Relaxed point defects in AgInZnSe3 (C2221)

Each is one defect in a periodic cell, named by the atoms that it adds and removes. Nearby atoms may have rearranged, and its site needn't be the most stable one. Unless it was free, the lattice is the bulk crystal's, which may come from another functional.

One Ag vacancy (Ag11In12Se36Zn12), relaxed in r2SCAN+rVV10:
71
Lattice="0 0 11.7688 -8.902 -8.8436 0 0 -17.6871 23.5376" pbc="T T T"
In -6.005 -7.302 4.335
Ag -0.147 -1.494 4.267
Zn -2.98 -4.401 4.42
Se -7.462 -8.869 5.837
Se -4.495 -5.765 5.821
Se -1.477 -3.082 5.888
In -5.963 -10.35 7.35
Ag -3.017 -7.25 7.371
Zn 0 -4.423 7.355
Se -7.425 -11.925 8.823
Se -4.49 -8.835 8.86
Se -1.48 -5.736 8.85
In -8.894 -16.167 10.283
Zn -5.922 -13.245 10.291
Ag -2.973 -10.434 10.293
Zn -2.967 -4.392 10.314
Ag -8.755 -10.337 10.444
In -6.016 -7.355 10.371
Se -7.42 -14.592 11.736
Se -4.486 -5.726 11.733
Se -4.465 -11.951 11.807
Se -1.501 -8.83 11.767
Se -1.48 -3.088 11.796
Se -7.534 -8.66 12.002
In -5.974 -10.335 13.2
Ag -3.018 -7.252 13.245
Zn 0 -4.437 13.24
Se -7.401 -17.674 14.713
Se -4.416 -14.569 14.747
Se -7.421 -11.931 14.683
Se -1.471 -11.948 14.679
Se -4.44 -8.872 14.728
Se -1.482 -5.748 14.743
Zn -5.935 -13.236 16.166
Ag -2.965 -10.461 16.203
In -0.008 -7.324 16.197
Se -7.422 -14.58 17.629
Se -1.479 -14.587 17.603
Se -4.472 -11.959 17.711
Se -1.509 -8.847 17.68
Ag -5.885 -16.094 19.109
Zn -2.958 -13.315 19.126
In 0 -10.399 19.124
Se -7.393 -17.691 20.569
Se -1.474 -11.971 20.581
Se -4.407 -14.608 20.659
Ag -5.937 -19.304 22.046
In -2.897 -16.146 22.145
Zn -0.054 -13.304 22.133
Se -4.462 -17.716 23.52
Se -7.431 -20.792 23.57
Se -1.366 -14.711 23.644
In -2.928 -19.179 25.049
Ag -5.884 -16.096 25.004
Zn -2.913 -13.329 24.957
In 0 -10.365 25.009
Zn -5.989 -22.173 25.061
Se -1.368 -17.504 26.247
Se -7.536 -23.554 26.373
Se -4.437 -20.794 26.441
Zn -8.848 -22.147 27.884
In -2.886 -16.199 27.878
Ag -5.929 -19.278 27.955
Se -7.428 -20.814 29.436
Se -4.412 -17.679 29.389
Zn -5.944 -22.159 30.891
In -2.939 -19.194 30.899
Ag 0 -16.119 30.893
Se -4.43 -20.802 32.306
Se -7.423 -23.431 32.414
Se -1.44 -17.713 32.412
